Relaxed surfaces of Cd4Hg3Te6I2 (Cm)

Miller indices refer to the conventional cell with roughly a = 15.7 Å, b = 9.1 Å, c = 14.9 Å, beta = 89.9°. A slab's termination, or an adsorbate's site, needn't be the most stable one. Unless it was free, the lattice is the bulk crystal's, which may come from another functional.

A (010) slab (24 Cd, 18 Hg, 12 I and 36 Te atoms), relaxed in r2SCAN+rVV10 with the first 46 atoms held:
90
Lattice="14.9314 0 0 0.0193 15.7062 0 0 0 28.7009" pbc="T T F"
Hg 7.41 11.537 11.631
Te 8.033 1.132 11.737
Te 0.511 1.127 11.795
Hg 3.18 9.237 11.836
Cd 14.849 11.624 11.799
Cd 10.79 9.239 12.009
Te 4.49 11.747 11.95
Cd 10.78 1.386 12.145
Te 11.94 3.937 12.095
Te 11.95 11.79 12.058
Te 4.48 3.894 12.203
Hg 3.171 1.384 12.317
Cd 14.839 3.77 12.355
Te 0.52 8.98 12.359
Te 8.043 8.986 12.416
Hg 7.4 3.684 12.522
Te 11.885 0.035 14.35
Te 4.569 0.051 14.35
Cd 14.762 0.298 14.35
Hg 7.522 0.546 14.35
Cd 10.785 5.146 14.35
Cd 3.29 5.327 14.35
Te 0.535 5.564 14.35
Te 8.04 5.624 14.35
I 4.497 7.929 14.35
I 11.988 7.87 14.35
Hg 4.082 13.026 14.35
I 0.737 13.083 14.35
I 8.142 13.089 14.35
Cd 11.031 13.088 14.35
Hg 7.4 3.684 16.178
Cd 14.839 3.77 16.346
Te 0.52 8.98 16.342
Te 8.043 8.986 16.285
Hg 3.171 1.384 16.383
Te 4.48 3.894 16.498
Cd 10.78 1.386 16.556
Te 11.94 3.937 16.606
Te 11.95 11.79 16.642
Cd 10.79 9.239 16.692
Te 4.49 11.747 16.751
Te 0.511 1.127 16.906
Hg 3.18 9.237 16.865
Cd 14.849 11.624 16.902
Te 8.033 1.132 16.963
Hg 7.41 11.537 17.07
Te 0.414 8.988 7.299
Te 8.016 9.021 7.283
Te 11.766 12.062 7.303
Te 4.454 12.225 7.31
Hg 2.801 10.163 7.624
Cd 10.577 9.722 8.006
Hg 7.043 11.482 8.122
Cd 14.321 11.455 8.176
Te 4.403 8.188 9.473
I 7.984 5.192 9.703
Te 11.92 7.931 9.73
I 11.891 0.092 9.828
I 0.783 5.193 9.834
Cd 10.875 13.115 9.767
Cd 3.383 13.223 9.765
Te 0.58 13.362 9.768
Te 8.068 13.439 9.793
I 4.411 0.137 9.861
Cd 14.88 7.977 9.862
Hg 7.313 8.336 9.864
Cd 10.615 5.615 10.386
Hg 3.796 5.818 10.5
Hg 3.796 5.818 18.201
Cd 10.615 5.615 18.315
I 4.411 0.137 18.84
Cd 14.88 7.977 18.838
Hg 7.313 8.336 18.837
I 11.891 0.092 18.873
I 0.783 5.193 18.867
Cd 10.875 13.115 18.934
Cd 3.383 13.223 18.936
Te 0.58 13.362 18.933
Te 8.068 13.439 18.908
I 7.984 5.192 18.998
Te 11.92 7.931 18.971
Te 4.403 8.188 19.228
Cd 14.321 11.455 20.525
Hg 7.043 11.482 20.579
Cd 10.577 9.722 20.695
Hg 2.801 10.163 21.077
Te 0.414 8.988 21.402
Te 8.016 9.021 21.418
Te 11.766 12.062 21.398
Te 4.454 12.225 21.391

A (110) slab (16 Cd, 12 Hg, 8 I and 24 Te atoms), relaxed in r2SCAN+rVV10 with the first 22 atoms held:
60
Lattice="9.0747 0 0 -0.0159 14.9313 0 0 0 30.1505" pbc="T T F"
Hg 0.019 3.161 12.229
Cd 8.997 10.77 12.377
I 4.508 0.713 12.478
Hg 4.554 4.058 12.506
I 4.495 8.118 12.475
Cd 4.492 11.007 12.475
Te 9.057 0.501 12.81
Te 9.015 8.023 12.857
I 8.964 4.478 15.061
Te 4.466 11.926 15.109
I 9.007 11.969 15.09
Te 4.457 4.466 15.225
Cd 4.477 14.824 15.417
Hg 4.476 7.385 15.606
Te 1.94 0.518 16.245
Te 1.88 8.022 16.216
Te 7.077 8.021 16.205
Te 7.061 0.499 16.258
Cd 2.142 3.273 16.364
Cd 6.65 10.768 16.43
Cd 2.291 10.768 16.455
Hg 6.574 3.158 16.581
Te 8.981 4.328 6.907
Te 9.03 11.871 6.931
I 4.452 4.507 7.311
Hg 9.02 6.914 7.831
Cd 9.044 14.494 7.959
Te 2.533 0.525 8.389
Te 6.521 0.539 8.364
Hg 1.946 3.234 8.399
Cd 6.799 3.335 8.382
Te 2.453 8.039 8.385
Te 6.506 8.062 8.369
Cd 1.665 10.65 8.707
Cd 7.299 10.674 8.705
Hg 1.772 7.268 10.932
Hg 7.206 7.298 10.905
Cd 1.976 14.817 11.009
Cd 7.025 14.874 10.992
Te 2.211 4.423 11.06
Te 6.87 4.421 11.059
Te 6.763 11.952 11.143
Te 2.195 11.913 11.154
Hg 2.67 7.717 18.784
Hg 6.275 7.716 18.769
Te 2.344 4.528 18.949
Cd 2.43 14.745 18.87
Cd 6.53 14.708 18.888
Te 6.62 11.817 19.043
Te 6.578 4.546 19.071
Te 2.322 11.84 19.055
Hg 9.007 3.455 19.474
Hg 4.422 2.846 19.729
Cd 9.012 10.715 19.708
I 9.03 0.641 20.347
I 9.014 8.04 20.456
Te 4.496 0.352 20.706
Cd 4.467 10.778 20.672
Te 4.478 7.944 20.785
I 4.506 12.064 23.037

A (201) slab (16 Cd, 12 Hg, 8 I and 24 Te atoms), relaxed in r2SCAN+rVV10 with the first 30 atoms held:
60
Lattice="9.0948 0 0 -4.5474 16.862 0 0 0 29.4749" pbc="T T F"
Cd 4.547 7.009 12.178
Hg -1.828 15.779 12.611
Hg 1.828 15.779 12.611
Hg 4.547 12.141 12.843
Cd 2.342 2.979 13.07
Cd 6.753 2.979 13.07
Cd 0 11.377 13.071
I 0 4.677 13.723
Te 4.547 4.585 13.751
Te -2.147 13.098 13.785
Te 2.147 13.098 13.785
Te 0 8.829 14.144
I 4.547 9.154 14.35
Te 1.934 0.666 14.574
Te 7.16 0.666 14.574
Hg 4.547 0.487 15.331
Cd -1.996 9.109 16.024
Cd 1.996 9.109 16.024
Cd 4.547 5.049 16.505
Hg -2.033 13.108 16.616
Hg 2.033 13.108 16.616
Cd 0 4.88 16.694
Te 0 14.966 17.144
Te 2.255 6.466 17.226
Te 6.839 6.466 17.226
I 4.547 14.883 17.16
Te 0 2.229 17.55
I 4.547 2.492 17.85
Te -2.556 10.874 18.082
Te 2.556 10.874 18.082
Te 4.547 5.525 7.034
I 0 5.526 7.465
Cd 2.537 5.848 8.757
Cd 6.558 5.848 8.757
Te 4.547 11.633 10.024
Te 2.304 3.009 10.242
Te 6.791 3.009 10.242
I 0 11.286 10.198
Cd 4.547 1.389 10.259
Cd 0 1.54 10.35
Hg 2.735 9.674 10.409
Hg 6.36 9.674 10.409
Te 0 15.518 10.571
I 4.547 15.671 10.827
Te 1.981 7.239 11.153
Te 7.114 7.239 11.153
Cd 0 10.167 18.959
Hg 1.877 2.351 19.618
Hg 7.218 2.351 19.618
Cd 4.547 16 19.697
Hg 0 16.095 19.669
Cd 2.214 6.851 20.028
Cd 6.881 6.851 20.028
I 4.547 8.38 20.692
Te 0 8.281 20.988
Te -2.284 16.772 21.046
Te 2.284 16.772 21.046
Te 2.626 4.381 21.425
Te 6.469 4.381 21.425
Hg 0 4.487 21.669
